Relaxed point defects in Ta2Pt3Se8 (Pbam)

Each is one defect in a periodic cell, named by the atoms that it adds and removes. Nearby atoms may have rearranged, and its site needn't be the most stable one. Unless it was free, the lattice is the bulk crystal's, which may come from another functional.

One Se vacancy (Pt18Se47Ta12, charge +2), loosely relaxed in r2SCAN:
77
Lattice="0 0 -10.7611 0 -11.0631 0 -15.3019 0 0" pbc="T T T"
Se -15.128 -8.757 -10.76
Pt -12.028 -7.21 -10.756
Se -10.075 -5.223 -10.758
Se -0.027 -2.466 -10.759
Se -2.42 -0.384 -10.756
Se -5.685 -10.335 -8.973
Se -10.92 -8.529 -8.989
Se -3.167 -8.114 -8.973
Ta -5.724 -7.753 -8.958
Se -1.917 -4.806 -8.962
Se -12.114 -2.926 -8.98
Se -4.474 -2.604 -8.976
Se -9.561 -0.751 -8.964
Se -13.396 -6.214 -8.92
Ta -9.558 -3.345 -8.934
Ta -1.924 -2.239 -8.942
Ta -13.477 -8.752 -8.817
Pt -0.007 -10.996 -7.278
Se -12.888 -10.717 -7.204
Pt -4.224 -9.459 -7.174
Se -7.638 -7.997 -7.184
Pt -11.873 -7.109 -7.165
Se -5.228 -5.863 -7.173
Pt -7.65 -5.545 -7.193
Se -10.07 -5.222 -7.165
Pt -3.395 -3.926 -7.17
Se -7.669 -3.092 -7.166
Se -15.298 -2.392 -7.173
Pt -11.05 -1.608 -7.172
Se -2.424 -0.319 -7.179
Se -0.056 -8.534 -7.11
Se -5.708 -10.32 -5.384
Ta -13.387 -8.843 -5.386
Se -10.838 -8.479 -5.378
Se -3.188 -8.095 -5.384
Ta -5.733 -7.748 -5.385
Se -13.34 -6.256 -5.375
Se -1.898 -4.766 -5.38
Ta -9.576 -3.322 -5.377
Se -12.121 -2.948 -5.38
Se -4.459 -2.579 -5.38
Ta -1.917 -2.19 -5.379
Se -9.579 -0.739 -5.378
Se -0.055 -8.533 -3.656
Se -12.889 -10.717 -3.571
Pt -4.225 -9.459 -3.593
Se -7.636 -7.998 -3.584
Pt -11.877 -7.116 -3.586
Se -5.229 -5.864 -3.59
Pt -7.651 -5.546 -3.571
Se -10.071 -5.225 -3.598
Pt -3.396 -3.928 -3.591
Se -7.665 -3.094 -3.594
Se -15.299 -2.392 -3.584
Pt -11.052 -1.609 -3.587
Se -2.425 -0.318 -3.574
Pt -0.008 -10.997 -3.474
Ta -13.483 -8.759 -1.946
Se -5.685 -10.335 -1.793
Se -10.928 -8.539 -1.76
Se -3.169 -8.113 -1.794
Ta -5.726 -7.752 -1.81
Se -13.4 -6.221 -1.83
Se -1.915 -4.803 -1.8
Ta -9.56 -3.353 -1.826
Se -12.113 -2.934 -1.78
Se -4.473 -2.607 -1.785
Ta -1.925 -2.235 -1.816
Se -9.553 -0.76 -1.799
Pt -4.198 -9.477 -0.003
Se -7.617 -8.026 -0.002
Se -5.23 -5.89 -0.001
Pt -7.654 -5.573 0.001
Pt -3.398 -3.952 0
Se -7.683 -3.122 0.001
Pt -10.98 -1.662 -0.001
Pt -0.055 -0.064 0

One Se vacancy (Pt18Se47Ta12, charge -2), relaxed in r2SCAN:
77
Lattice="0 0 -10.7611 0 -11.0631 0 -15.3019 0 0" pbc="T T T"
Pt -15.294 -11.043 -10.754
Se -10.083 -5.214 -10.759
Se -15.291 -2.438 -10.758
Pt -11.054 -1.619 -10.755
Se -15.26 -8.572 -10.688
Pt -11.911 -7.208 -10.619
Se -5.739 -10.33 -8.971
Se -10.77 -8.528 -8.951
Se -3.207 -8.119 -8.969
Ta -5.759 -7.741 -8.971
Se -1.908 -4.783 -8.977
Ta -9.542 -3.346 -8.976
Se -12.096 -2.989 -8.968
Se -4.452 -2.58 -8.972
Ta -1.899 -2.193 -8.969
Se -9.572 -0.763 -8.965
Ta -13.304 -8.919 -8.949
Pt -11.905 -7.192 -7.282
Pt -15.284 -11.036 -7.176
Se -12.857 -10.75 -7.15
Pt -4.264 -9.465 -7.177
Se -15.26 -8.56 -7.227
Se -7.669 -7.997 -7.177
Se -5.237 -5.874 -7.181
Pt -7.66 -5.542 -7.181
Se -10.088 -5.216 -7.181
Pt -3.384 -3.918 -7.182
Se -7.644 -3.09 -7.17
Se -15.29 -2.429 -7.165
Pt -11.049 -1.626 -7.176
Se -2.407 -0.318 -7.171
Se -13.397 -6.257 -5.474
Se -5.736 -10.332 -5.385
Ta -13.401 -8.829 -5.399
Se -3.202 -8.122 -5.383
Ta -5.756 -7.742 -5.386
Se -1.911 -4.787 -5.393
Ta -9.559 -3.331 -5.379
Se -12.108 -2.952 -5.372
Se -4.451 -2.591 -5.385
Ta -1.896 -2.193 -5.374
Se -9.579 -0.739 -5.384
Se -10.872 -8.432 -5.329
Pt -0.009 -11.057 -3.578
Se -12.894 -10.704 -3.574
Pt -4.266 -9.462 -3.59
Se -0.01 -8.597 -3.583
Se -7.669 -7.986 -3.597
Pt -11.968 -7.082 -3.566
Se -5.236 -5.871 -3.595
Pt -7.657 -5.53 -3.585
Se -10.08 -5.186 -3.58
Pt -3.391 -3.929 -3.594
Se -7.644 -3.075 -3.587
Se -15.289 -2.45 -3.586
Pt -11.054 -1.596 -3.586
Se -2.432 -0.334 -3.588
Se -5.738 -10.33 -1.797
Ta -13.409 -8.834 -1.758
Se -10.869 -8.439 -1.82
Se -3.203 -8.123 -1.794
Ta -5.755 -7.741 -1.797
Se -1.908 -4.785 -1.802
Ta -9.56 -3.325 -1.79
Se -12.111 -2.95 -1.8
Se -4.448 -2.588 -1.796
Ta -1.899 -2.2 -1.795
Se -9.584 -0.735 -1.785
Se -13.403 -6.267 -1.657
Se -12.867 -10.749 -0.002
Pt -4.266 -9.464 -0.003
Se -7.67 -7.983 -0.012
Se -5.233 -5.87 -0.007
Pt -7.656 -5.528 -0.011
Pt -3.388 -3.925 -0.007
Se -7.638 -3.077 -0.006
Se -2.416 -0.321 -0.001

One Ta vacancy (Pt18Se48Ta11, charge -5), relaxed in r2SCAN:
77
Lattice="0 0 -10.7611 0 -11.0631 0 -15.3019 0 0" pbc="T T T"
Se -10.015 -5.115 -10.752
Se -7.609 -2.994 -10.758
Se -15.256 -2.524 -10.758
Se -2.422 -0.371 -10.756
Se -12.894 -10.727 -10.709
Se -7.662 -7.923 -10.735
Se -5.765 -10.335 -8.967
Se -10.794 -8.264 -8.972
Se -3.187 -8.165 -8.965
Ta -5.738 -7.742 -8.97
Se -13.257 -6.037 -8.971
Se -1.868 -4.821 -8.973
Ta -9.551 -3.228 -8.967
Se -12.118 -2.944 -8.968
Se -4.411 -2.635 -8.97
Ta -1.852 -2.225 -8.967
Se -9.675 -0.649 -8.963
Se -12.907 -10.73 -7.225
Pt -4.276 -9.491 -7.172
Se -7.66 -7.922 -7.2
Pt -12.004 -7.123 -7.179
Se -5.186 -5.878 -7.174
Pt -7.603 -5.45 -7.16
Se -10.021 -5.122 -7.188
Pt -3.353 -3.976 -7.18
Se -7.614 -2.994 -7.176
Se -15.257 -2.535 -7.181
Se -2.433 -0.379 -7.178
Se -0.073 -8.71 -7.076
Pt -11.096 -1.559 -7.146
Pt -0.009 -0.083 -7.005
Ta -13.456 -8.879 -5.466
Se -5.777 -10.338 -5.389
Se -10.895 -8.444 -5.395
Se -3.21 -8.166 -5.373
Ta -5.757 -7.747 -5.386
Se -13.485 -6.28 -5.377
Se -1.873 -4.818 -5.383
Ta -9.549 -3.267 -5.397
Se -12.104 -2.942 -5.364
Se -4.402 -2.631 -5.384
Ta -1.845 -2.224 -5.409
Se -9.578 -0.689 -5.367
Se -12.898 -10.699 -3.585
Pt -4.286 -9.508 -3.585
Se -15.281 -8.663 -3.574
Se -7.657 -7.979 -3.585
Pt -11.997 -7.146 -3.588
Se -5.21 -5.892 -3.585
Pt -7.633 -5.516 -3.59
Se -10.056 -5.152 -3.589
Pt -3.355 -3.971 -3.59
Se -7.629 -3.059 -3.588
Se -15.275 -2.505 -3.587
Pt -11.061 -1.572 -3.585
Se -2.421 -0.382 -3.587
Pt -0.002 -0.05 -3.587
Se -5.772 -10.339 -1.781
Se -10.89 -8.443 -1.786
Se -3.202 -8.168 -1.797
Ta -5.753 -7.751 -1.784
Se -13.478 -6.275 -1.795
Se -1.873 -4.817 -1.799
Ta -9.544 -3.266 -1.778
Se -12.102 -2.941 -1.807
Se -4.406 -2.629 -1.795
Ta -1.847 -2.222 -1.767
Se -9.574 -0.692 -1.806
Ta -13.448 -8.875 -1.697
Pt -15.3 -0.071 -0.172
Se -0.057 -8.697 -0.071
Pt -4.271 -9.497 0.001
Pt -11.996 -7.119 -0.001
Se -5.183 -5.88 -0.001
Pt -7.598 -5.45 -0.012
Pt -3.35 -3.973 -0.001
Pt -11.094 -1.557 -0.025

One Ta vacancy (Pt18Se48Ta11, charge -3), loosely relaxed in r2SCAN:
77
Lattice="0 0 -10.7611 0 -11.0631 0 -15.3019 0 0" pbc="T T T"
Se -7.635 -3.018 -10.754
Se -15.276 -2.51 -10.758
Se -2.431 -0.36 -10.757
Se -12.897 -10.719 -10.742
Se -7.649 -7.941 -10.747
Pt -11.986 -7.15 -10.738
Se -10.045 -5.142 -10.744
Se -5.751 -10.316 -8.968
Se -10.854 -8.368 -8.974
Se -3.188 -8.14 -8.969
Ta -5.735 -7.729 -8.972
Se -1.889 -4.805 -8.972
Ta -9.566 -3.264 -8.962
Se -12.13 -2.942 -8.962
Se -4.428 -2.614 -8.97
Ta -1.873 -2.213 -8.973
Se -9.661 -0.681 -8.968
Se -13.365 -6.293 -8.937
Se -12.905 -10.714 -7.195
Pt -4.263 -9.474 -7.174
Se -7.648 -7.923 -7.19
Pt -11.965 -7.181 -7.178
Se -5.194 -5.862 -7.173
Pt -7.61 -5.453 -7.167
Se -10.026 -5.134 -7.176
Pt -3.365 -3.951 -7.178
Se -7.628 -2.999 -7.175
Se -15.274 -2.478 -7.189
Pt -11.107 -1.573 -7.155
Se -2.431 -0.352 -7.18
Se -0.059 -8.658 -7.024
Pt -0.009 -0.025 -7.041
Se -5.752 -10.323 -5.385
Ta -13.392 -8.883 -5.439
Se -10.831 -8.458 -5.372
Se -3.196 -8.139 -5.379
Ta -5.742 -7.737 -5.385
Se -13.4 -6.274 -5.372
Se -1.881 -4.795 -5.386
Ta -9.553 -3.283 -5.391
Se -12.112 -2.95 -5.371
Se -4.417 -2.607 -5.383
Ta -1.865 -2.208 -5.4
Se -9.6 -0.711 -5.379
Se -12.88 -10.714 -3.588
Pt -4.26 -9.485 -3.588
Se -15.28 -8.648 -3.599
Se -7.646 -7.974 -3.59
Pt -11.932 -7.145 -3.577
Se -5.21 -5.873 -3.588
Pt -7.634 -5.515 -3.58
Se -10.055 -5.171 -3.584
Pt -3.367 -3.952 -3.592
Se -7.642 -3.059 -3.581
Se -15.284 -2.485 -3.589
Pt -11.068 -1.591 -3.584
Se -2.415 -0.36 -3.586
Pt -15.298 -0.031 -3.595
Se -5.75 -10.325 -1.793
Se -10.838 -8.439 -1.77
Se -3.198 -8.138 -1.797
Ta -5.748 -7.741 -1.796
Se -13.429 -6.274 -1.797
Se -1.891 -4.804 -1.798
Ta -9.561 -3.293 -1.777
Se -12.114 -2.951 -1.799
Se -4.419 -2.608 -1.798
Ta -1.864 -2.215 -1.775
Se -9.604 -0.715 -1.786
Ta -13.395 -8.876 -1.743
Se -0.057 -8.699 -0.168
Pt -0.005 -0.056 -0.142
Pt -4.261 -9.477 -0.002
Se -5.205 -5.863 -0.005
Pt -7.626 -5.471 -0.001
Pt -3.371 -3.955 -0.003
Pt -11.107 -1.576 -0.014

One Pt vacancy (Pt17Se48Ta12, charge -2), relaxed in r2SCAN:
77
Lattice="0 0 -10.7611 0 -11.0631 0 -15.3019 0 0" pbc="T T T"
Se -5.755 -10.356 -8.964
Ta -13.399 -8.842 -9.022
Se -10.851 -8.48 -8.976
Se -3.203 -8.187 -8.99
Ta -5.747 -7.772 -8.986
Se -13.365 -6.258 -8.965
Se -1.938 -4.801 -8.961
Ta -9.559 -3.291 -8.982
Se -12.102 -2.876 -8.987
Se -4.454 -2.583 -8.971
Ta -1.906 -2.214 -9.019
Se -9.548 -0.707 -8.96
Se -12.885 -10.707 -7.19
Pt -4.266 -9.497 -7.177
Se -15.287 -8.607 -7.187
Se -7.655 -7.989 -7.179
Pt -11.883 -7.115 -7.174
Se -5.233 -5.893 -7.183
Pt -7.652 -5.532 -7.166
Se -10.071 -5.17 -7.185
Pt -3.42 -3.945 -7.171
Se -7.65 -3.074 -7.177
Se -0.018 -2.451 -7.182
Pt -11.039 -1.566 -7.174
Se -2.418 -0.353 -7.18
Pt 0 -11.061 -7.126
Se -5.755 -10.34 -5.382
Ta -13.382 -8.83 -5.386
Se -10.833 -8.477 -5.384
Se -3.204 -8.15 -5.383
Ta -5.749 -7.762 -5.384
Se -13.378 -6.256 -5.383
Se -1.927 -4.806 -5.382
Ta -9.556 -3.299 -5.38
Se -12.101 -2.912 -5.381
Se -4.472 -2.585 -5.381
Ta -1.922 -2.232 -5.378
Se -9.55 -0.722 -5.382
Se -12.887 -10.708 -3.585
Pt -4.266 -9.496 -3.59
Se -15.287 -8.61 -3.583
Se -7.654 -7.987 -3.587
Pt -11.885 -7.117 -3.594
Se -5.234 -5.892 -3.579
Pt -7.653 -5.529 -3.598
Se -10.072 -5.168 -3.581
Pt -3.422 -3.947 -3.592
Se -7.65 -3.073 -3.585
Se -0.017 -2.454 -3.578
Pt -11.039 -1.565 -3.587
Se -2.419 -0.354 -3.575
Pt -0.003 0 -3.642
Se -5.756 -10.355 -1.804
Se -10.851 -8.479 -1.794
Se -3.202 -8.186 -1.776
Ta -5.746 -7.771 -1.782
Se -13.367 -6.26 -1.804
Se -1.939 -4.804 -1.8
Ta -9.558 -3.29 -1.778
Se -12.102 -2.874 -1.775
Se -4.454 -2.582 -1.789
Se -9.55 -0.705 -1.8
Ta -13.399 -8.847 -1.746
Ta -1.905 -2.219 -1.743
Se -12.937 -10.765 -0.003
Pt -4.272 -9.545 -0.003
Se -15.251 -8.657 -0.004
Se -7.668 -7.988 -0.003
Pt -11.894 -7.12 -0.003
Se -5.23 -5.889 -0.002
Pt -7.653 -5.531 -0.002
Se -10.075 -5.173 -0.001
Pt -3.411 -3.941 0
Se -7.636 -3.074 0
Se -0.053 -2.405 0.001
Pt -11.033 -1.517 0
Se -2.366 -0.296 0

One interstitial Se atom (Pt18Se49Ta12, charge -2), relaxed in r2SCAN:
79
Lattice="0 0 -10.7611 0 -11.0631 0 -15.3019 0 0" pbc="T T T"
Se -10.071 -5.221 -10.76
Se -7.707 -3.078 -10.757
Pt -4.176 -9.395 -10.732
Pt -11.127 -1.655 -10.737
Se -5.675 -10.298 -8.967
Ta -13.384 -8.875 -8.972
Se -10.835 -8.491 -8.971
Se -3.095 -7.956 -8.964
Ta -5.657 -7.732 -8.969
Se -13.382 -6.304 -8.968
Se -1.917 -4.751 -8.971
Ta -9.645 -3.322 -8.97
Se -12.207 -3.102 -8.975
Se -4.466 -2.566 -8.969
Ta -1.917 -2.18 -8.968
Se -9.629 -0.757 -8.973
Pt -0.002 -11.059 -7.169
Se -12.877 -10.745 -7.176
Pt -4.177 -9.401 -7.202
Se -15.291 -8.607 -7.179
Se -7.595 -7.976 -7.183
Pt -11.89 -7.144 -7.178
Se -5.229 -5.832 -7.181
Pt -7.651 -5.525 -7.152
Se -10.074 -5.22 -7.174
Pt -3.409 -3.914 -7.178
Se -7.712 -3.072 -7.177
Se -0.013 -2.447 -7.174
Pt -11.128 -1.66 -7.208
Se -2.43 -0.31 -7.169
Se -5.712 -10.328 -5.387
Ta -13.382 -8.861 -5.389
Se -10.829 -8.482 -5.379
Se -3.154 -8.104 -5.376
Ta -5.689 -7.734 -5.391
Se -13.37 -6.282 -5.385
Se -1.93 -4.774 -5.385
Ta -9.617 -3.323 -5.387
Se -12.151 -2.949 -5.379
Se -4.472 -2.578 -5.378
Ta -1.921 -2.195 -5.386
Se -9.597 -0.736 -5.392
Se -7.657 -11.054 -3.589
Pt -0.001 -11.059 -3.589
Se -12.88 -10.727 -3.592
Pt -4.215 -9.448 -3.59
Se -15.287 -8.604 -3.589
Se -7.579 -7.982 -3.595
Pt -11.889 -7.135 -3.59
Se -5.232 -5.845 -3.591
Pt -7.652 -5.523 -3.592
Se -10.071 -5.206 -3.589
Pt -3.41 -3.921 -3.589
Se -7.723 -3.064 -3.584
Se -0.014 -2.449 -3.589
Pt -11.091 -1.606 -3.589
Se -2.424 -0.328 -3.586
Se -5.709 -10.317 -1.787
Ta -13.38 -8.859 -1.793
Se -10.828 -8.478 -1.8
Se -3.152 -8.107 -1.8
Ta -5.685 -7.729 -1.791
Se -13.369 -6.28 -1.794
Se -1.929 -4.773 -1.794
Ta -9.613 -3.318 -1.788
Se -12.15 -2.951 -1.803
Se -4.471 -2.574 -1.799
Ta -1.919 -2.193 -1.79
Se -9.595 -0.725 -1.792
Pt -15.3 -11.058 -0.011
Se -12.873 -10.745 -0.01
Se -15.288 -8.606 -0.005
Se -7.59 -7.982 -0.002
Pt -11.89 -7.142 -0.001
Se -5.226 -5.834 -0.004
Pt -7.65 -5.529 -0.031
Pt -3.409 -3.911 -0.001
Se -0.01 -2.447 0
Se -2.425 -0.31 -0.003

One interstitial Pt atom (Pt19Se48Ta12, charge +2), loosely relaxed in r2SCAN:
79
Lattice="0 0 -10.7611 0 -11.0631 0 -15.3019 0 0" pbc="T T T"
Se -12.896 -10.678 -10.756
Pt -4.279 -9.526 -10.755
Se -7.683 -7.973 -10.756
Se -5.241 -5.914 -10.758
Pt -3.399 -3.979 -10.76
Se -2.425 -0.372 -10.755
Se -0.029 -8.592 -10.734
Pt -11.901 -7.062 -10.731
Se -5.772 -10.372 -8.967
Ta -13.406 -8.821 -8.954
Se -10.849 -8.433 -8.959
Se -3.219 -8.179 -8.964
Ta -5.759 -7.794 -8.967
Se -1.91 -4.833 -8.969
Ta -9.492 -3.248 -8.98
Se -12.016 -2.777 -9.016
Se -4.459 -2.634 -8.967
Ta -1.915 -2.254 -8.968
Se -9.506 -0.657 -8.999
Se -13.367 -6.244 -8.923
Pt -0.005 -11.056 -7.168
Se -12.89 -10.68 -7.162
Pt -4.281 -9.529 -7.174
Se -0.022 -8.592 -7.172
Se -7.683 -7.98 -7.177
Pt -11.866 -7.069 -7.167
Se -5.244 -5.918 -7.168
Pt -7.656 -5.525 -7.206
Se -10.072 -5.13 -7.179
Pt -3.399 -3.98 -7.176
Se -7.615 -3.069 -7.177
Se -0.001 -2.449 -7.172
Pt -10.987 -1.468 -7.169
Se -2.422 -0.37 -7.172
Se -9.315 -0.654 -5.478
Se -5.759 -10.397 -5.386
Ta -13.455 -8.81 -5.367
Se -3.223 -8.19 -5.376
Ta -5.765 -7.819 -5.388
Se -13.386 -6.227 -5.38
Se -1.923 -4.839 -5.379
Ta -9.515 -3.285 -5.366
Se -12.041 -2.809 -5.371
Se -4.468 -2.643 -5.384
Ta -1.925 -2.257 -5.384
Se -10.886 -8.491 -5.312
Pt -9.62 -10.055 -3.657
Se -12.946 -10.683 -3.569
Pt -4.287 -9.535 -3.584
Se -0.054 -8.598 -3.581
Se -7.675 -8.062 -3.573
Pt -11.934 -7.088 -3.569
Se -5.271 -5.957 -3.583
Pt -7.695 -5.588 -3.595
Se -10.095 -5.161 -3.592
Pt -3.409 -3.983 -3.588
Se -7.599 -3.142 -3.597
Se -0.016 -2.456 -3.589
Pt -10.985 -1.499 -3.583
Se -2.458 -0.389 -3.582
Pt -0.048 0 -3.573
Se -5.759 -10.393 -1.78
Ta -13.464 -8.801 -1.78
Se -10.898 -8.47 -1.807
Se -3.217 -8.191 -1.793
Ta -5.755 -7.817 -1.774
Se -13.4 -6.221 -1.768
Se -1.922 -4.837 -1.797
Ta -9.511 -3.298 -1.817
Se -12.038 -2.842 -1.838
Se -4.467 -2.642 -1.79
Ta -1.922 -2.258 -1.791
Se -9.311 -0.626 -1.802
Pt -10.99 -1.444 -0.076
Pt -0.009 -11.057 0.001
Pt -7.653 -5.517 -0.017
Se -10.074 -5.132 -0.008
Se -7.611 -3.06 -0.017
Se 0.001 -2.452 -0.006

Ta in place of one Pt atom (Pt17Se48Ta13, charge +3), relaxed in r2SCAN:
78
Lattice="0 0 -10.7611 0 -11.0631 0 -15.3019 0 0" pbc="T T T"
Se -7.632 -7.979 -10.752
Pt -11.896 -7.141 -10.751
Se -5.235 -5.86 -10.758
Se -10.071 -5.203 -10.754
Pt -3.408 -3.924 -10.76
Se -7.672 -3.084 -10.752
Pt -11.04 -1.607 -10.756
Se -5.73 -10.326 -8.967
Se -10.827 -8.479 -8.958
Se -3.188 -8.123 -8.977
Ta -5.735 -7.744 -8.958
Se -13.366 -6.271 -8.955
Se -1.933 -4.792 -8.967
Ta -9.57 -3.322 -8.955
Se -12.116 -2.946 -8.967
Se -4.473 -2.585 -8.964
Ta -1.93 -2.223 -8.953
Se -9.57 -0.741 -8.958
Ta -13.372 -8.841 -8.946
Se -12.878 -10.737 -7.177
Pt -4.241 -9.467 -7.18
Se -15.298 -8.61 -7.174
Se -7.634 -7.989 -7.174
Pt -11.885 -7.134 -7.163
Se -5.227 -5.859 -7.169
Pt -7.648 -5.539 -7.161
Se -10.068 -5.212 -7.163
Pt -3.415 -3.931 -7.172
Se -7.67 -3.09 -7.166
Se -0.006 -2.457 -7.177
Pt -11.06 -1.602 -7.171
Se -2.422 -0.331 -7.177
Pt 0.001 -0.002 -7.181
Se -5.721 -10.329 -5.386
Ta -13.374 -8.846 -5.397
Se -10.824 -8.488 -5.368
Se -3.186 -8.116 -5.386
Ta -5.733 -7.751 -5.391
Se -13.376 -6.273 -5.367
Se -1.927 -4.792 -5.374
Ta -9.571 -3.314 -5.378
Se -12.118 -2.951 -5.379
Se -4.479 -2.577 -5.379
Ta -1.928 -2.218 -5.394
Se -9.584 -0.736 -5.377
Se -12.86 -10.731 -3.579
Pt -4.249 -9.461 -3.591
Se -15.295 -8.602 -3.568
Se -7.634 -7.978 -3.595
Pt -11.874 -7.118 -3.59
Se -5.24 -5.866 -3.595
Pt -7.655 -5.527 -3.592
Se -10.07 -5.195 -3.589
Pt -3.432 -3.947 -3.599
Se -7.669 -3.076 -3.59
Se -0.007 -2.457 -3.568
Pt -11.061 -1.6 -3.582
Se -2.447 -0.333 -3.577
Pt -0.003 -11.061 -3.148
Se -5.741 -10.32 -1.802
Ta -13.311 -8.783 -1.817
Se -10.782 -8.449 -1.793
Se -3.203 -8.109 -1.798
Ta -5.746 -7.742 -1.796
Se -13.352 -6.231 -1.791
Se -1.956 -4.837 -1.802
Ta -9.555 -3.322 -1.792
Se -12.099 -2.955 -1.788
Se -4.526 -2.618 -1.799
Ta -1.995 -2.286 -1.823
Se -9.569 -0.743 -1.794
Ta -0.002 0 -0.662
Se -12.866 -10.759 -0.004
Pt -4.265 -9.458 -0.005
Se -0.028 -8.625 -0.001
Pt -7.653 -5.531 -0.009
Se -15.276 -2.442 -0.014
Se -2.44 -0.307 -0.01

Ta in place of one Pt atom (Pt17Se48Ta13, charge +1), loosely relaxed in r2SCAN:
78
Lattice="0 0 -10.7611 0 -11.0631 0 -15.3019 0 0" pbc="T T T"
Pt -4.274 -9.457 -10.758
Se -0.072 -8.621 -10.758
Se -7.65 -7.985 -10.758
Se -5.232 -5.863 -10.755
Se -10.07 -5.205 -10.755
Se -15.231 -2.442 -10.756
Pt -11.027 -1.609 -10.755
Se -2.423 -0.266 -10.757
Pt -11.896 -7.133 -10.747
Pt -3.406 -3.932 -10.749
Se -7.653 -3.085 -10.75
Se -5.746 -10.32 -8.961
Ta -13.387 -8.849 -8.996
Se -10.844 -8.49 -8.959
Se -3.205 -8.115 -8.967
Ta -5.748 -7.74 -8.964
Se -13.388 -6.28 -8.959
Se -1.917 -4.785 -8.961
Ta -9.556 -3.325 -8.956
Se -12.101 -2.948 -8.966
Se -4.46 -2.578 -8.958
Ta -1.915 -2.214 -8.993
Se -9.558 -0.745 -8.958
Se -12.882 -10.727 -7.193
Pt -4.253 -9.467 -7.174
Se -15.294 -8.609 -7.189
Se -7.645 -7.981 -7.169
Pt -11.904 -7.142 -7.168
Se -5.231 -5.859 -7.168
Pt -7.652 -5.529 -7.157
Se -10.074 -5.204 -7.169
Pt -3.399 -3.924 -7.169
Se -7.658 -3.078 -7.162
Se -0.008 -2.453 -7.19
Pt -11.054 -1.596 -7.172
Se -2.422 -0.336 -7.189
Pt -0.001 0.001 -7.15
Se -5.732 -10.326 -5.38
Ta -13.389 -8.855 -5.401
Se -10.839 -8.484 -5.372
Se -3.191 -8.121 -5.381
Ta -5.738 -7.746 -5.383
Se -13.386 -6.276 -5.371
Se -1.917 -4.791 -5.372
Ta -9.567 -3.319 -5.379
Se -12.113 -2.943 -5.379
Se -4.465 -2.581 -5.372
Ta -1.917 -2.212 -5.404
Se -9.574 -0.739 -5.377
Se -12.863 -10.722 -3.592
Pt -4.253 -9.465 -3.585
Se -15.296 -8.604 -3.587
Se -7.643 -7.985 -3.591
Pt -11.894 -7.13 -3.585
Se -5.232 -5.865 -3.585
Pt -7.652 -5.533 -3.597
Se -10.073 -5.2 -3.586
Pt -3.411 -3.936 -3.586
Se -7.662 -3.081 -3.587
Se -0.01 -2.463 -3.591
Pt -11.051 -1.601 -3.581
Se -2.439 -0.346 -3.587
Pt -15.3 -0.003 -3.229
Se -5.745 -10.32 -1.796
Ta -13.374 -8.833 -1.762
Se -10.831 -8.471 -1.784
Se -3.209 -8.116 -1.791
Ta -5.752 -7.741 -1.789
Se -13.37 -6.263 -1.781
Se -1.929 -4.799 -1.785
Ta -9.551 -3.327 -1.784
Se -12.095 -2.951 -1.788
Se -4.473 -2.595 -1.784
Ta -1.931 -2.231 -1.761
Se -9.557 -0.747 -1.793
Ta -0.003 0.001 -0.731
Se -12.883 -10.802 -0.002
Pt -7.651 -5.535 -0.009

Pt in place of one Ta atom (Pt19Se48Ta11, charge -3), loosely relaxed in r2SCAN:
78
Lattice="0 0 -10.7611 0 -11.0631 0 -15.3019 0 0" pbc="T T T"
Pt -4.276 -9.533 -10.758
Se -7.663 -7.951 -10.752
Pt -12.002 -7.052 -10.74
Se -15.173 -8.758 -10.556
Ta -9.51 -3.241 -9.058
Se -12.073 -2.914 -9.05
Se -9.579 -0.66 -9.069
Se -5.786 -10.374 -8.975
Se -3.205 -8.206 -8.955
Ta -5.752 -7.785 -8.961
Se -1.873 -4.859 -9.01
Se -4.429 -2.678 -9.009
Ta -1.872 -2.27 -9.02
Se -11.051 -8.354 -8.909
Se -13.384 -6.125 -8.905
Pt -13.524 -8.592 -8.315
Pt -11.025 -1.545 -7.258
Pt -4.303 -9.534 -7.171
Se -7.678 -7.975 -7.19
Se -5.195 -5.92 -7.181
Pt -7.61 -5.508 -7.179
Se -10.014 -5.096 -7.213
Pt -3.354 -4.008 -7.216
Se -7.604 -3.042 -7.231
Se -15.281 -2.486 -7.223
Se -2.512 -0.429 -7.215
Se -13.032 -10.701 -7.083
Pt -11.835 -6.857 -7.078
Pt -0.133 -0.052 -6.951
Se -0.242 -8.646 -6.901
Se -12.079 -2.885 -5.462
Se -9.553 -0.658 -5.464
Se -5.791 -10.368 -5.37
Se -3.232 -8.196 -5.375
Ta -5.773 -7.783 -5.392
Se -1.87 -4.843 -5.42
Ta -9.526 -3.247 -5.427
Se -4.428 -2.678 -5.42
Ta -1.884 -2.249 -5.437
Ta -13.463 -8.789 -5.341
Se -10.889 -8.357 -5.343
Se -13.427 -6.166 -5.297
Se -7.597 -3.054 -3.652
Pt -11.024 -1.542 -3.666
Se -12.874 -10.666 -3.57
Pt -4.292 -9.533 -3.578
Se -7.676 -7.977 -3.584
Se -5.218 -5.919 -3.598
Pt -7.634 -5.516 -3.643
Se -10.051 -5.133 -3.632
Pt -3.356 -4.001 -3.628
Se -15.269 -2.478 -3.638
Se -2.415 -0.394 -3.621
Pt -15.292 -0.019 -3.583
Pt -11.983 -7.087 -3.521
Se -0.001 -8.631 -3.447
Se -12.057 -2.928 -1.896
Se -9.527 -0.69 -1.879
Se -5.786 -10.375 -1.781
Se -3.204 -8.197 -1.788
Ta -5.749 -7.788 -1.795
Se -1.871 -4.851 -1.84
Ta -9.499 -3.27 -1.846
Se -4.405 -2.656 -1.834
Ta -1.854 -2.259 -1.821
Ta -13.401 -8.874 -1.663
Se -10.885 -8.394 -1.73
Se -13.498 -6.254 -1.746
Se -7.564 -3.023 -0.062
Pt -11.03 -1.58 -0.111
Pt -15.253 -0.112 -0.144
Se -12.828 -10.824 -0.02
Se -5.184 -5.923 -0.004
Pt -7.589 -5.479 -0.015
Se -9.997 -5.115 -0.047
Pt -3.357 -4.008 -0.042
Se -15.264 -2.563 -0.047
Se -2.389 -0.39 -0.036
